Relaxed point defects in HfGeO4 (I41/amd)

Each is one defect in a periodic cell, named by the atoms that it adds and removes. Nearby atoms may have rearranged, and its site needn't be the most stable one. Unless it was free, the lattice is the bulk crystal's, which may come from another functional.

Hf in place of one O atom (Ge16Hf17O63, charge +1, atomic moments summing to 0.8 μB), loosely relaxed in r2SCAN:
96
Lattice="6.671 -6.671 6.2583 6.671 6.671 6.2583 -6.671 -6.671 6.2583" pbc="T T T"
O -0.022 -0.042 0.054
O 1.263 -1.843 2.677
O -1.306 -1.584 2.718
Ge 0.023 -1.643 3.913
Hf 3.356 1.715 3.967
O 3.408 -2.942 4.228
O 3.293 -0.398 4.234
O -0.076 -2.926 5.093
O 0.083 -0.337 5.073
Hf -0.05 -5.017 5.423
Ge 3.356 -1.667 5.451
O 2.047 -4.912 5.625
O -4.565 -5 5.759
O -2.087 -5.038 5.824
O 4.6 1.652 5.777
O 2.098 1.656 5.915
O 4.64 -5.074 6.191
O 2.076 -1.701 6.643
O 4.592 -1.708 6.7
Ge -3.351 -4.996 7.038
Ge 3.065 -4.832 7
Hf 6.841 4.713 6.995
Hf 0.005 -1.71 7.07
Hf 6.684 -1.748 7.07
Ge 3.401 1.645 7.062
O 0.059 -3.797 7.288
O 6.898 -3.836 7.349
O 6.666 0.298 7.344
O 6.518 2.758 7.344
O 0.044 -6.267 7.357
Hf 5.208 -6.416 7.785
O 3.099 -6.266 8.104
O -3.49 -6.235 8.285
O -3.349 -3.745 8.263
O 3.168 -3.717 8.307
O 3.373 0.401 8.285
O 3.409 2.901 8.286
Hf 3.191 -8.441 8.644
Hf -3.328 -8.33 8.598
Ge 7.202 -5.157 8.595
Ge -0.003 -4.988 8.573
Hf 3.283 -1.658 8.59
Ge 6.609 1.51 8.576
O -1.237 -1.821 8.847
O 1.183 -8.408 8.925
O -1.291 -8.282 8.929
O 1.256 -1.76 8.863
O 5.426 -1.725 8.931
O 7.974 -1.699 8.975
O 5.264 -5.19 9.457
O 7.912 1.66 9.721
O -1.27 -4.992 9.786
O 1.24 -4.99 9.818
O 5.395 1.599 9.842
Hf 9.946 1.682 10.034
O 7.953 -4.575 10.066
Ge -0.003 -1.281 10.139
Ge -0.056 -8.281 10.168
Hf 3.311 -4.97 10.16
Ge 6.682 -1.727 10.162
Hf 3.331 1.65 10.177
O 3.248 -7.087 10.429
O 3.29 -9.605 10.511
O 3.428 -2.934 10.511
O 10.123 -2.894 10.529
O 3.254 -0.419 10.498
O 10.062 -0.355 10.519
O -0.061 -9.525 11.41
O 0.013 -7.018 11.353
O 0.05 -2.802 11.37
O 6.718 -0.423 11.361
O 6.509 -2.916 11.454
Hf 0.06 -11.571 11.661
Ge 3.315 -8.307 11.706
Hf 0.003 -4.96 11.66
Ge 3.385 -1.671 11.714
Ge 10.013 -1.632 11.728
Hf 6.723 -4.975 11.815
O 4.608 -5.049 11.97
O 2.077 -4.961 12.063
O 4.602 -8.298 12.891
O 8.732 -1.781 12.928
O 2.086 -8.32 12.955
O 2.163 -1.77 12.971
O 11.247 -1.588 13.019
O 4.599 -1.541 12.968
Ge 3.379 -5.009 13.235
Hf 6.647 -1.665 13.279
O 6.638 -6.272 13.657
O 6.591 -3.766 13.667
O 3.387 -6.248 14.488
O 3.404 -3.751 14.471
Hf 3.408 -8.348 14.828
Ge 6.615 -5.031 14.897
O 7.925 -4.913 16.064
O 5.389 -4.953 16.179

Hf in place of one O atom (Ge16Hf17O63, charge +5, atomic moments summing to 0.8 μB), loosely relaxed in r2SCAN:
96
Lattice="6.671 -6.671 6.2583 6.671 6.671 6.2583 -6.671 -6.671 6.2583" pbc="T T T"
O 1.247 -1.798 2.661
O -1.27 -1.345 2.694
Ge 0.013 -1.656 3.906
Hf 3.372 1.618 3.948
O 3.326 -0.465 4.241
O 3.367 -2.994 4.269
O -0.111 -2.948 5.076
O 0.011 -0.461 5.191
Hf -0.057 -4.973 5.454
Ge 3.293 -1.711 5.476
O -4.557 -4.993 5.737
O 2.031 -4.986 5.69
O -2.081 -5.024 5.841
O 4.613 1.593 5.805
O 2.096 1.715 5.87
O 4.63 -5.179 6.063
O 2.037 -1.675 6.708
O 4.558 -1.722 6.704
Ge -3.361 -5.038 7.05
Ge 3.104 -4.854 7.008
Hf 6.598 -1.508 6.986
Hf 6.875 4.77 6.98
Hf -0.031 -1.656 7.07
Ge 3.383 1.695 7.054
O 0.053 -6.208 7.387
O 6.753 -4.582 7.383
O 0.032 -3.707 7.356
O 6.796 0.417 7.366
O 6.474 2.864 7.368
Hf 5.382 -6.196 7.741
O 3.316 -6.241 8.186
O -3.3 -6.312 8.252
O -3.41 -3.792 8.298
O 3.188 -3.695 8.286
O 3.293 0.455 8.286
O 3.513 2.957 8.28
Hf -3.312 -8.366 8.623
Ge 0.001 -4.935 8.602
Hf 3.255 -1.595 8.609
Ge 6.625 1.64 8.608
Hf 3.253 -8.409 8.689
O 7.685 -2.29 8.852
O 5.378 -1.435 8.875
O -1.246 -8.358 8.963
O 1.228 -8.347 9.014
O -1.283 -1.616 9.003
O 1.21 -1.538 8.981
Ge 6.947 -4.08 9.11
O 5.383 -5.098 9.467
O -1.244 -4.962 9.83
O 1.259 -5.001 9.83
O 7.905 1.688 9.778
O 7.97 -5.241 9.889
O 5.417 1.528 9.867
Hf 9.946 1.638 10.055
Ge -0.044 -8.309 10.225
Hf 3.3 -4.955 10.202
Ge 6.536 -1.616 10.161
Ge -0.021 -1.527 10.229
Hf 3.366 1.671 10.177
O 3.351 -9.569 10.527
O 3.277 -7.061 10.512
O 3.447 -2.892 10.474
O 3.293 -0.391 10.52
O 9.866 -0.441 10.469
O 10.027 -2.934 10.555
O 6.499 -3.266 10.813
O -0.031 -7.032 11.404
O 0.054 -2.875 11.365
Hf 0.13 -11.549 11.513
O -0.058 -9.525 11.514
O 6.815 -0.526 11.453
O 0.036 -0.32 11.583
Hf 0.002 -4.969 11.681
Ge 3.439 -1.658 11.724
Ge 3.303 -8.306 11.77
Hf 6.734 -5.139 11.822
Ge 10.005 -1.643 11.761
O 4.611 -5.061 11.99
O 2.081 -4.902 12.063
O 4.714 -1.678 12.921
O 4.558 -8.353 13.009
O 2.029 -8.349 12.996
O 8.775 -1.763 13.024
O 2.19 -1.707 12.966
O 11.329 -1.419 12.964
Ge 3.37 -5.035 13.254
Hf 6.705 -1.572 13.44
O 6.653 -3.694 13.512
O 6.637 -6.229 13.666
O 3.281 -6.294 14.493
O 3.412 -3.784 14.499
Ge 6.627 -4.898 14.803
Hf 3.373 -8.394 14.879
O 7.932 -4.818 15.997
O 5.423 -4.99 16.104

Hf in place of one O atom (Ge16Hf17O63, charge -1, atomic moments summing to 0.8 μB), loosely relaxed in r2SCAN:
96
Lattice="6.671 -6.671 6.2583 6.671 6.671 6.2583 -6.671 -6.671 6.2583" pbc="T T T"
O 0.921 -1.606 2.485
Ge -0.026 -1.67 3.977
Hf 3.386 1.868 4.003
O 3.034 -2.795 4.101
O 3.291 -0.31 4.246
O 0.044 -2.966 5.133
O 0.355 -0.383 5.106
Ge 3.306 -1.634 5.41
Hf 0.06 -5.029 5.458
O 4.559 -4.516 5.499
O -4.601 -5.094 5.783
O -2.06 -5.069 5.786
O 2.107 -5.038 5.795
O 4.621 1.751 5.837
O 2.102 1.709 5.861
O 6.384 -6.578 6.506
O 4.608 -1.752 6.599
O 2.115 -1.743 6.693
Hf 6.788 4.701 6.683
Ge 3.505 -5.055 6.893
Ge -3.319 -4.977 7.003
Hf 6.701 -1.757 7.024
Hf 0.04 -1.699 7.059
Ge 3.358 1.61 7.059
O 6.736 -3.859 7.291
O -0.042 -3.791 7.324
O 6.746 2.783 7.297
O 0.037 -6.295 7.353
O 6.68 0.317 7.357
O 4.965 4.822 7.611
Hf 5.285 -6.578 8.208
O 3.273 -3.871 8.231
O -3.298 -3.719 8.239
O 3.385 0.313 8.229
O -3.484 -6.206 8.259
O 3.277 2.802 8.347
O 3.237 -6.414 8.442
Ge 7.357 -5.087 8.485
Hf 3.315 -1.792 8.527
Hf -3.399 -8.263 8.585
Ge -0.009 -5.014 8.566
Ge 6.66 1.569 8.571
Hf 3.144 -8.534 8.769
O 1.106 -8.441 8.866
O 1.264 -1.793 8.872
O 5.412 -1.737 8.88
O 7.915 -1.747 8.901
O -1.224 -1.65 8.853
O -1.396 -8.326 8.982
O 5.416 -5.195 9.721
O -1.273 -5.074 9.787
O 1.221 -5.015 9.809
O 5.401 1.663 9.79
O 7.9 1.717 9.792
O 4.97 -7.911 9.877
O 8.007 -4.486 10.006
Ge -0.096 -8.298 10.138
Ge 6.669 -1.722 10.116
Ge 0.029 -1.336 10.137
Hf 9.972 1.731 10.057
Hf 3.273 -5.049 10.171
Hf 3.343 1.581 10.174
O 9.785 -0.299 10.325
O 3.402 -2.978 10.476
O 10.124 -2.773 10.519
O 3.33 -0.472 10.455
O 3.183 -9.687 10.589
O 2.78 -7.089 10.637
O -0.033 -2.968 11.211
O 0.094 -9.56 11.343
O 6.72 -0.426 11.324
O -0.06 -7.078 11.379
O 6.511 -2.908 11.4
Hf -0.03 -11.59 11.55
Ge 3.329 -8.328 11.733
Hf 0.012 -5.044 11.664
Hf 6.699 -5.01 11.667
Ge 3.437 -1.706 11.689
Ge 10.281 -1.36 11.75
O 4.6 -5.08 11.99
O 2.07 -4.871 12.031
O 4.655 -8.284 12.863
O 2.137 -1.689 12.893
O 2.109 -8.422 13.011
O 8.875 -1.751 12.955
O 4.63 -1.585 12.96
Ge 3.356 -4.952 13.224
Hf 6.765 -1.678 13.192
O 6.73 -6.277 13.567
O 6.64 -3.752 13.57
O 3.318 -6.219 14.408
O 3.346 -3.686 14.446
Ge 6.697 -5.022 14.77
Hf 3.362 -8.284 14.871
O 5.419 -5.056 15.963
O 7.922 -5.038 16.041

Hf in place of one O atom (Ge16Hf17O63, charge -3, atomic moments summing to 0.8 μB), loosely relaxed in r2SCAN:
96
Lattice="6.671 -6.671 6.2583 6.671 6.671 6.2583 -6.671 -6.671 6.2583" pbc="T T T"
O 0.043 -0.04 0.129
O 1.05 -1.744 2.648
Hf 3.246 1.628 3.891
Ge -0.064 -1.664 4.013
O 3.29 -2.96 4.102
O 3.295 -0.515 4.287
O 0.126 -0.335 5.129
O 0.284 -2.915 5.205
O 4.724 -5.47 5.3
Hf 0.15 -4.972 5.484
Ge 3.36 -1.854 5.538
O -4.561 -5.141 5.733
O 2.187 -5.062 5.778
O -2.039 -4.975 5.809
O 2.079 1.637 5.808
O 4.59 1.695 5.793
Ge 3.448 -4.079 6.745
O 4.664 -1.469 6.709
O 2.1 -1.483 6.765
Hf 6.945 4.702 6.95
Hf 4.759 -6.502 7.003
Ge -3.339 -5.071 7
Hf 6.697 -1.794 7.023
Ge 3.341 1.671 7.028
Hf 0.042 -1.658 7.114
O 6.656 -3.961 7.221
O 0.06 -6.244 7.341
O 6.631 2.74 7.322
O 0.048 -3.753 7.364
O 6.752 0.279 7.393
O 5.082 4.993 7.717
O -3.361 -3.83 8.227
O -3.391 -6.313 8.258
O 3.393 0.456 8.302
O 3.365 2.916 8.285
O 2.94 -3.685 8.441
O 3.429 -6.335 8.472
Ge 6.48 -5.216 8.603
Ge -0.022 -4.992 8.587
Ge 6.672 1.529 8.596
Hf -3.296 -8.369 8.679
Hf 3.238 -1.625 8.681
Hf 3.258 -8.406 8.829
O 7.866 -1.854 8.825
O -1.281 -8.28 8.931
O 1.193 -8.339 8.881
O -1.299 -1.805 8.892
O 5.37 -1.719 8.972
O 1.193 -1.581 8.952
O -1.313 -5.05 9.786
O 7.864 -4.988 9.781
O 5.447 1.721 9.839
O 7.946 1.696 9.779
O 1.171 -5.034 9.862
O 5.374 -4.63 9.922
Hf 10.018 1.554 10.013
O 4.876 -8.45 10.145
Ge -0.03 -8.281 10.144
Hf 3.286 -4.994 10.138
Ge 6.7 -1.683 10.114
Ge -0.143 -1.207 10.175
Hf 3.386 1.676 10.161
O 9.67 -0.499 10.255
O 9.917 -2.991 10.453
O 3.353 -0.395 10.531
O 2.888 -9.687 10.584
O 3.306 -2.899 10.566
O 2.912 -7.02 10.686
O -0.035 -9.568 11.35
O 0.029 -2.761 11.349
O 6.754 -0.373 11.306
Hf 0.09 -11.633 11.442
O -0.001 -7.06 11.387
O 6.841 -2.859 11.393
Ge 10.246 -1.62 11.587
Ge 3.428 -8.373 11.676
Hf -0.028 -5.006 11.657
Hf 6.662 -4.951 11.65
Ge 3.493 -1.656 11.755
O 4.584 -5.039 12.042
O 2.017 -4.863 12.056
O 2.132 -8.441 12.943
O 4.647 -8.408 12.927
O 4.779 -1.646 12.916
O 2.273 -1.69 13.025
O 8.968 -1.654 12.967
Ge 3.309 -5.008 13.223
Hf 6.869 -1.625 13.197
O 6.819 -3.698 13.516
O 6.575 -6.245 13.599
O 3.368 -6.288 14.409
O 3.295 -3.75 14.438
Ge 6.714 -4.942 14.727
Hf 3.312 -8.424 14.778
O 5.444 -4.646 15.854
O 7.974 -5.035 15.965

Hf in place of one O atom (Ge16Hf17O63, charge -5, atomic moments summing to 0.7 μB), loosely relaxed in r2SCAN:
96
Lattice="6.671 -6.671 6.2583 6.671 6.671 6.2583 -6.671 -6.671 6.2583" pbc="T T T"
O 0.054 -0.007 0.125
O -1.602 -1.632 1.534
O 1.048 -1.829 2.624
O -1.816 -2.002 3.944
Hf 3.222 1.589 3.907
O 3.309 -2.997 4.04
Ge -0.095 -1.62 3.979
O 3.252 -0.577 4.309
O 0.363 -2.862 5.191
O 0.022 -0.326 5.162
Hf 0.216 -4.933 5.47
Ge 3.31 -1.974 5.594
O -4.528 -5.164 5.723
O 2.23 -5.057 5.731
O -2.024 -4.95 5.819
O 2.067 1.617 5.835
O 4.58 1.673 5.786
O 4.674 -1.455 6.719
Ge 3.542 -4.082 6.779
O 2.087 -1.327 6.798
Hf 6.876 4.749 6.945
Hf 4.672 -6.431 6.95
Ge -3.329 -5.086 7.007
Hf 6.685 -1.798 7.038
Ge 3.344 1.68 7.037
Hf 0.062 -1.633 7.115
O 6.8 -3.957 7.244
O 0.084 -6.223 7.329
O 0.082 -3.738 7.35
O 6.593 2.749 7.307
O 6.76 0.282 7.404
O -3.37 -3.845 8.229
O -3.411 -6.323 8.273
O 3.451 0.489 8.327
O 3.352 2.928 8.293
O 2.915 -3.624 8.428
O 3.345 -6.334 8.47
Ge 6.48 -5.296 8.574
Ge -0.018 -4.976 8.576
Ge 6.67 1.549 8.587
Hf -3.331 -8.396 8.688
Hf 3.229 -1.594 8.668
Hf 3.26 -8.372 8.839
O 7.867 -1.841 8.834
O 1.176 -8.327 8.894
O -1.296 -8.248 8.915
O -1.294 -1.847 8.896
O 5.367 -1.714 8.984
O 1.185 -1.568 8.972
O -1.316 -5.054 9.769
O 7.86 -4.981 9.82
O 7.962 1.688 9.752
O 1.173 -5.023 9.852
O 5.372 -4.645 9.89
O 5.468 1.731 9.854
Hf 10.046 1.554 9.997
Ge -0.065 -8.281 10.146
Hf 3.293 -4.979 10.111
Ge 6.701 -1.659 10.118
Ge -0.164 -1.231 10.194
Hf 3.4 1.699 10.172
O 9.69 -0.539 10.256
O 9.897 -3.029 10.456
O 3.361 -0.385 10.529
O 2.78 -9.68 10.594
O 3.295 -2.897 10.571
O 3.03 -7.018 10.694
O 0.055 -2.812 11.346
O 6.771 -0.349 11.306
O -0.078 -9.549 11.376
O 0.019 -7.048 11.376
O 6.799 -2.843 11.391
O 11.446 1.103 11.428
Hf 0.096 -11.617 11.484
Hf -0.03 -4.987 11.65
Hf 6.656 -4.934 11.635
Ge 10.276 -1.658 11.61
Ge 3.442 -8.414 11.683
Ge 3.467 -1.65 11.757
O 4.587 -4.996 12.024
O 2.015 -4.913 12.048
O 4.65 -8.444 12.947
O 4.771 -1.619 12.898
O 2.142 -8.411 12.952
O 2.24 -1.687 13.015
O 8.932 -1.702 12.951
Ge 3.316 -5.038 13.204
Hf 6.868 -1.615 13.201
O 6.843 -3.693 13.51
O 6.525 -6.232 13.626
O 3.415 -6.303 14.407
O 3.294 -3.762 14.387
Ge 6.726 -4.923 14.738
Hf 3.315 -8.445 14.794
O 5.468 -4.521 15.835
O 7.98 -5.07 15.979

Ge in place of one O atom (Ge17Hf16O63, charge +2), loosely relaxed in r2SCAN:
96
Lattice="6.671 -6.671 6.2583 6.671 6.671 6.2583 -6.671 -6.671 6.2583" pbc="T T T"
O 1.176 -1.655 2.618
O -1.35 -1.494 2.826
Ge 0.046 -1.702 3.962
Hf 3.365 1.69 3.981
O 3.266 -2.92 4.243
O 3.267 -0.406 4.257
O -0.024 -2.962 5.142
O 0.09 -0.426 5.146
Hf -0.026 -5.035 5.473
Ge 3.294 -1.668 5.482
O -4.569 -5.01 5.711
O -2.082 -4.996 5.794
O 2.056 -5.011 5.801
O 4.606 -4.962 5.807
O 2.073 1.655 5.843
O 4.592 1.681 5.826
O 2.062 -1.711 6.739
O 4.573 -1.719 6.683
Ge -3.335 -5.047 7.015
Ge 3.307 -4.889 6.99
Hf 6.652 -1.717 7.039
Ge 3.331 1.634 7.047
Hf 6.714 4.832 6.973
Hf -0.014 -1.654 7.077
O 6.639 -3.816 7.303
O -0.023 -6.258 7.364
O -0.006 -3.731 7.394
O 6.662 0.377 7.358
O 6.637 2.884 7.391
O 3.51 -6.293 8.152
Ge 7.663 -5.046 8.189
O -3.398 -3.757 8.243
O -3.163 -6.268 8.29
O 3.266 -3.772 8.319
O 3.35 0.389 8.269
O 3.342 2.897 8.274
Ge 5.42 -6.325 8.37
Hf 3.183 -8.457 8.617
Hf -3.335 -8.332 8.613
Ge -0.02 -5 8.598
Hf 3.326 -1.666 8.611
Ge 6.662 1.592 8.608
O -1.295 -8.367 8.929
O 1.197 -8.286 8.902
O 5.401 -1.677 8.911
O 7.925 -1.711 8.937
O -1.264 -1.611 8.974
O 1.245 -1.576 8.991
O 5.316 -5.265 9.813
O 1.25 -5.076 9.817
O 5.406 1.67 9.824
O 7.918 1.653 9.825
O -1.245 -4.962 9.857
O 7.926 -4.79 9.939
Ge -0.048 -8.262 10.138
Ge 6.651 -1.703 10.143
Hf 9.979 1.668 10.146
Ge -0.015 -1.57 10.214
Hf 3.339 1.65 10.158
Hf 3.272 -4.966 10.269
O 3.291 -9.595 10.493
O 3.206 -7.084 10.478
O 3.32 -2.916 10.523
O 10.063 -2.907 10.512
O 3.358 -0.41 10.499
O 10.018 -0.393 10.533
O 0.024 -9.539 11.332
O -0.055 -7.058 11.395
O 0.039 -2.899 11.384
O 6.546 -2.93 11.384
O 6.668 -0.43 11.368
O -0.036 -0.357 11.543
Hf -0.006 -11.54 11.566
Ge 3.306 -8.329 11.725
Hf -0.013 -5.025 11.715
Hf 6.671 -5 11.675
Ge 10.029 -1.66 11.749
Ge 3.338 -1.648 11.732
O 2.053 -4.969 12.098
O 4.57 -4.994 12.067
O 4.579 -8.327 12.946
O 2.059 -8.341 12.96
O 4.567 -1.674 12.972
O 8.744 -1.706 12.951
O 11.278 -1.716 13.012
O 2.068 -1.6 12.954
Hf 6.631 -1.666 13.248
Ge 3.33 -4.998 13.312
O 6.622 -6.254 13.603
O 6.68 -3.723 13.595
O 3.319 -6.256 14.535
O 3.297 -3.733 14.524
Ge 6.651 -4.984 14.797
Hf 3.328 -8.335 14.865
O 7.908 -4.997 16.03
O 5.405 -4.958 16.051

Ge in place of one O atom (Ge17Hf16O63, charge +4), loosely relaxed in r2SCAN:
96
Lattice="6.671 -6.671 6.2583 6.671 6.671 6.2583 -6.671 -6.671 6.2583" pbc="T T T"
O 1.209 -1.716 2.602
O -1.301 -1.431 2.795
Ge 0.072 -1.698 3.931
Hf 3.407 1.631 3.919
O 3.274 -2.955 4.227
O 3.315 -0.446 4.233
O -0.039 -2.955 5.116
O 0.073 -0.45 5.159
Hf -0.032 -4.983 5.49
Ge 3.3 -1.699 5.462
O -4.655 -5.07 5.845
O -2.108 -5.002 5.807
O 2.055 -5.033 5.801
O 4.622 -4.994 5.801
O 4.636 1.615 5.826
O 2.11 1.689 5.816
O 2.058 -1.698 6.708
O 4.571 -1.717 6.675
Hf 6.768 4.809 6.931
Ge -3.362 -5.035 7.045
Ge 3.314 -4.899 6.976
Hf 6.639 -1.642 6.953
Ge 3.373 1.65 7.037
Hf -0.008 -1.658 7.073
O 0.002 -6.215 7.401
O 6.631 -3.792 7.389
O 0.003 -3.714 7.369
O 6.767 0.373 7.381
O 6.629 2.869 7.376
O 3.634 -6.285 8.133
Ge 5.56 -6.337 8.18
O -3.238 -6.303 8.251
O -3.367 -3.771 8.272
O 3.283 -3.759 8.289
O 3.293 0.414 8.273
O 3.412 2.905 8.281
Hf -3.327 -8.36 8.601
Hf 3.255 -8.449 8.629
Ge 0.02 -4.943 8.612
Hf 3.293 -1.64 8.586
Ge 6.672 1.609 8.614
O -1.255 -8.356 8.944
O 5.4 -1.521 8.873
O 1.24 -8.293 8.96
O 7.848 -2.047 8.956
O -1.256 -1.646 8.968
O 1.245 -1.6 8.962
Ge 6.979 -3.94 9.102
O 5.475 -5.119 9.571
O 8.006 -5.168 9.775
O 1.306 -5.051 9.804
O 5.418 1.592 9.841
O 7.917 1.62 9.841
O -1.207 -4.977 9.856
Ge 6.586 -1.522 10.144
Hf 9.998 1.641 10.121
Ge -0.025 -8.298 10.181
Hf 3.314 -4.959 10.214
Ge 0.002 -1.59 10.194
Hf 3.339 1.651 10.18
O 3.316 -9.588 10.512
O 3.287 -7.065 10.468
O 10.035 -2.955 10.521
O 3.406 -2.913 10.487
O 3.343 -0.409 10.504
O 9.96 -0.446 10.502
O 6.544 -3.205 10.796
O -0.006 -9.56 11.392
O -0.005 -7.062 11.401
O 0.083 -2.921 11.36
O 6.733 -0.484 11.491
O 0 -0.38 11.502
Hf 0.009 -11.593 11.607
Ge 3.322 -8.308 11.733
Hf 0.028 -5.017 11.717
Ge 3.397 -1.664 11.724
Ge 10.027 -1.695 11.749
Hf 6.743 -5.131 11.789
O 4.634 -5.05 12.005
O 2.112 -4.957 12.062
O 2.129 -1.654 12.944
O 4.674 -1.726 12.921
O 2.069 -8.343 12.975
O 4.592 -8.313 12.957
O 8.753 -1.72 12.98
O 11.309 -1.717 12.983
Ge 3.387 -5.032 13.274
Hf 6.681 -1.576 13.426
O 6.704 -3.698 13.506
O 6.679 -6.23 13.641
O 3.312 -6.285 14.514
O 3.376 -3.768 14.496
Ge 6.68 -4.914 14.803
Hf 3.378 -8.369 14.864
O 5.429 -4.969 16.044
O 7.922 -4.904 16.058

Ge in place of one O atom (Ge17Hf16O63, charge +6), loosely relaxed in r2SCAN:
96
Lattice="6.671 -6.671 6.2583 6.671 6.671 6.2583 -6.671 -6.671 6.2583" pbc="T T T"
O 1.26 -1.84 2.605
O -1.106 -1.274 2.569
Ge 0.156 -1.481 3.93
Hf 3.29 1.668 3.915
O 3.48 -2.95 4.226
O 3.221 -0.429 4.252
O -0.038 -2.77 5.095
O 0.066 -0.266 5.169
Hf -0.018 -4.844 5.423
Ge 3.359 -1.691 5.475
O 2.182 -4.913 5.61
O -4.52 -5.153 5.752
O -2.05 -4.978 5.84
O 4.642 1.544 5.758
O 2.138 1.731 5.872
O 4.876 -5.342 6.447
O 4.613 -1.762 6.736
O 2.099 -1.671 6.716
Ge 3.167 -4.868 6.987
Hf 6.728 -1.826 6.956
Ge 3.435 1.622 7.036
Hf 6.861 4.588 6.982
Ge -3.326 -5.022 7.054
Hf 0.017 -1.567 7.053
O 0.126 -6.186 7.249
O 6.957 -3.94 7.214
O 6.634 2.567 7.241
O 0.056 -3.659 7.333
Ge 5.019 -6.471 7.894
O 3.218 -6.321 8.153
O 3.47 2.912 8.246
O -3.475 -6.265 8.285
O -3.308 -3.764 8.285
O 3.092 -3.765 8.297
O 6.565 -0.222 8.325
O 3.461 0.39 8.281
Ge -0.035 -4.965 8.492
Hf -3.286 -8.324 8.597
Hf 3.305 -1.684 8.594
Hf 3.087 -8.518 8.709
Ge 6.613 1.497 8.654
O -1.275 -8.116 8.936
O 1.169 -8.279 8.962
Ge 6.709 -3.948 8.957
O 5.524 -2.447 8.965
O 7.933 -2.258 8.993
O -1.219 -1.542 8.996
O 1.284 -1.501 8.996
O 5.325 -5.201 9.177
O -1.277 -5.042 9.739
O 1.21 -5.093 9.754
O 7.913 1.847 9.751
Hf 9.927 1.686 9.93
O 5.41 1.871 9.863
O 7.795 -4.89 9.951
Ge 6.684 -1.478 10.035
Ge -0.088 -8.223 10.195
Hf 3.234 -4.992 10.171
Ge 0.03 -1.509 10.231
Hf 3.394 1.614 10.187
O 3.381 -7.115 10.44
O 3.576 -0.478 10.446
O 3.254 -9.61 10.53
O 3.282 -2.96 10.491
O 9.898 -0.393 10.457
O 10.2 -2.92 10.571
O -0.039 -9.572 11.319
O 0.037 -2.916 11.329
O 6.71 -0.282 11.288
O 6.618 -2.811 11.351
Hf -0.03 -4.997 11.484
Hf 0.162 -11.607 11.614
O 0.009 -7.075 11.558
O 0.099 -0.395 11.649
Ge 3.372 -8.32 11.748
Ge 3.423 -1.7 11.702
Ge 10.027 -1.614 11.729
O 4.619 -4.979 11.884
Hf 6.777 -4.882 11.906
O 2.059 -5.057 12.006
O 2.124 -1.75 12.905
O 2.099 -8.304 12.972
O 4.614 -8.332 12.988
O 8.798 -1.754 12.98
O 4.612 -1.598 12.975
O 11.375 -1.401 12.978
Ge 3.389 -5.023 13.172
Hf 6.664 -1.583 13.207
O 6.621 -6.157 13.666
O 6.625 -3.651 13.7
O 3.306 -6.26 14.438
O 3.434 -3.759 14.415
Hf 3.404 -8.378 14.871
Ge 6.607 -4.928 14.915
O 7.955 -4.97 16.051
O 5.408 -5.054 16.227

Ge in place of one O atom (Ge17Hf16O63, charge -2), loosely relaxed in r2SCAN:
96
Lattice="6.671 -6.671 6.2583 6.671 6.671 6.2583 -6.671 -6.671 6.2583" pbc="T T T"
O 1.202 -1.597 2.604
O -1.283 -2.306 2.792
Ge -0.043 -1.696 3.861
Hf 3.308 1.676 3.894
O 3.168 -2.842 4.151
O 3.358 -0.387 4.241
O -0.056 -0.389 5.052
O 0.135 -2.906 5.159
Ge 3.37 -1.675 5.448
Hf 0.074 -4.989 5.515
O 4.529 -4.489 5.611
O -4.633 -5.071 5.809
O -2.074 -4.95 5.815
O 2.094 1.673 5.809
O 4.603 1.667 5.81
O 2.158 -5.086 5.852
O 4.648 -1.668 6.657
O 2.13 -1.634 6.688
O 4.594 4.519 6.652
Ge -3.361 -4.984 7.015
Hf 0.054 -1.681 7.003
Hf 6.723 -1.683 7.022
Ge 3.346 1.691 7.047
Hf 6.72 4.778 6.955
Ge 3.526 -5.132 7.075
O 6.796 2.787 7.341
O -0.047 -6.256 7.392
O 0.053 -3.748 7.383
O 6.85 -3.683 7.388
O 6.656 0.356 7.393
Ge 5.47 -6.442 7.571
O -3.365 -6.243 8.248
O 3.388 -3.753 8.247
O -3.349 -3.724 8.235
O 3.395 0.399 8.246
O 3.206 2.904 8.312
O 2.757 -6.177 8.434
Hf -3.359 -8.314 8.591
Hf 3.42 -8.284 8.601
Ge 0.038 -5.001 8.618
Hf 3.378 -1.705 8.578
Ge 6.663 1.596 8.634
Ge 6.55 -4.881 8.695
O 1.272 -8.383 8.913
O -1.216 -1.687 8.927
O 1.299 -1.666 8.896
O -1.27 -8.352 8.953
O 5.451 -1.693 8.958
O 7.974 -1.6 8.964
O -1.279 -5.025 9.797
O 7.914 -4.932 9.848
O 1.196 -4.848 9.923
O 5.412 1.617 9.853
O 7.926 1.65 9.857
O 5.412 -4.505 10.05
Ge 0.027 -8.338 10.137
Ge 0.058 -1.655 10.138
Hf 3.308 -4.985 10.152
Ge 6.713 -1.652 10.184
Hf 3.329 1.678 10.162
Hf 10.008 1.722 10.214
O 3.21 -9.6 10.547
O 3.57 -7.085 10.496
O 3.25 -2.905 10.51
O 9.968 -2.916 10.452
O 3.38 -0.401 10.49
O 10.166 -0.394 10.566
O 0.042 -2.952 11.346
O 0.096 -9.57 11.38
O 0.04 -7.072 11.355
O 0.025 -0.439 11.406
O 6.664 -0.38 11.401
O 6.847 -2.844 11.473
Hf -0.078 -11.628 11.674
Ge 3.389 -8.327 11.733
Hf -0.004 -5.031 11.715
Hf 6.665 -4.951 11.727
Ge 10.049 -1.711 11.729
Ge 3.378 -1.648 11.72
O 2.098 -5.091 12.059
O 4.613 -5.038 12.158
O 2.105 -1.645 12.935
O 4.64 -8.386 12.964
O 2.131 -8.228 12.958
O 4.629 -1.673 12.951
O 8.811 -1.558 12.964
Ge 3.321 -5.026 13.323
Hf 6.732 -1.648 13.302
O 6.716 -6.284 13.593
O 6.689 -3.743 13.638
O 3.287 -3.727 14.503
O 3.338 -6.261 14.569
Ge 6.7 -5.035 14.823
Hf 3.377 -8.328 14.871
O 5.42 -5.02 16.022
O 7.92 -5.091 16.081
